Relaxed structures from a DFT study of the gas-phase addition Mo((CH3)3CN)2(N(CH3)2)2 + H2O → Mo((CH3)3CNH)((CH3)3CN)(N(CH3)2)2(OH)

They can include metastable forms and fragments. Learned potentials proposed many of the starting structures.

A free molecule (12 C, 32 H, 1 Mo, 4 N and 1 O atoms, singlet), relaxed in ωB97X-D3(BJ):
50
pbc="F F F"
Mo -0.237 0.256 -0.747
C -1.711 -0.946 3.188
H -1.272 -1.958 3.192
H -0.969 -0.241 3.598
H -2.582 -0.953 3.862
C -2.117 -0.532 1.763
C -2.732 0.874 1.82
H -2.002 1.583 2.241
H -3.004 1.219 0.815
H -3.631 0.879 2.458
C -3.142 -1.558 1.25
H -3.977 -1.661 1.962
H -3.583 -1.265 0.286
H -2.666 -2.543 1.126
N -0.882 -0.536 0.954
H -0.131 -0.895 1.519
C 2.469 -1.976 0.748
H 2.453 -2.501 -0.218
H 3.347 -2.32 1.318
H 1.562 -2.262 1.302
C 2.534 -0.455 0.542
C 2.529 0.274 1.896
H 1.625 0.03 2.473
H 2.552 1.364 1.749
H 3.411 -0.017 2.489
C 3.793 -0.076 -0.255
H 4.696 -0.371 0.302
H 3.808 -0.581 -1.232
H 3.832 1.009 -0.429
N 1.366 -0.033 -0.198
C -1.102 -0.971 -3.413
H -1.448 -2.023 -3.438
H -0.7 -0.734 -4.417
H -1.958 -0.318 -3.217
N -0.064 -0.785 -2.407
C 1.121 -1.528 -2.803
H 1.95 -1.337 -2.116
H 0.924 -2.618 -2.82
H 1.443 -1.238 -3.822
C -1.212 3.051 -1.35
H -2.114 2.463 -1.548
H -1.439 3.803 -0.571
H -0.925 3.597 -2.268
N -0.12 2.189 -0.913
C 1.071 2.984 -0.661
H 1.363 3.551 -1.566
H 0.888 3.721 0.145
H 1.91 2.345 -0.369
O -2.177 0.399 -1.168
H -2.75 -0.361 -1.054

The reactants' complex (12 C, 32 H, 1 Mo, 4 N and 1 O atoms, singlet), relaxed in ωB97X-D3(BJ):
50
pbc="F F F"
Mo -0.198 -0.773 -0.158
C -2.62 2.073 -1.575
H -2.877 3.067 -1.976
H -2.975 2.012 -0.534
H -3.143 1.31 -2.173
C -1.102 1.846 -1.625
C -0.593 1.888 -3.072
H 0.491 1.697 -3.102
H -1.095 1.12 -3.68
H -0.789 2.874 -3.524
C -0.386 2.898 -0.77
H 0.699 2.719 -0.771
H -0.575 3.91 -1.162
H -0.754 2.849 0.265
N -0.839 0.525 -1.098
C 3.15 0.895 0.362
H 3.514 0.073 -0.273
H 2.592 1.597 -0.274
H 4.019 1.421 0.789
C 2.245 0.345 1.472
C 3.023 -0.653 2.344
H 3.879 -0.161 2.834
H 2.368 -1.072 3.124
H 3.403 -1.483 1.729
C 1.699 1.488 2.339
H 1.041 1.087 3.127
H 2.521 2.038 2.825
H 1.127 2.195 1.72
N 1.141 -0.362 0.864
C -0.047 -2.28 -2.77
H -0.824 -1.537 -2.994
H 0.801 -2.117 -3.463
H -0.46 -3.286 -2.977
N 0.379 -2.168 -1.387
C 1.428 -3.115 -1.049
H 1.082 -4.156 -1.195
H 2.321 -2.965 -1.686
H 1.73 -3 0
C -3.034 -1.45 0.566
H -3.189 -0.792 -0.3
H -3.289 -2.485 0.266
H -3.742 -1.146 1.36
N -1.661 -1.348 1.036
C -1.423 -2.113 2.249
H -0.396 -1.949 2.606
H -1.562 -3.2 2.085
H -2.122 -1.803 3.049
O -2 1.342 2.284
H -1.853 0.491 1.827
H -1.106 1.655 2.461
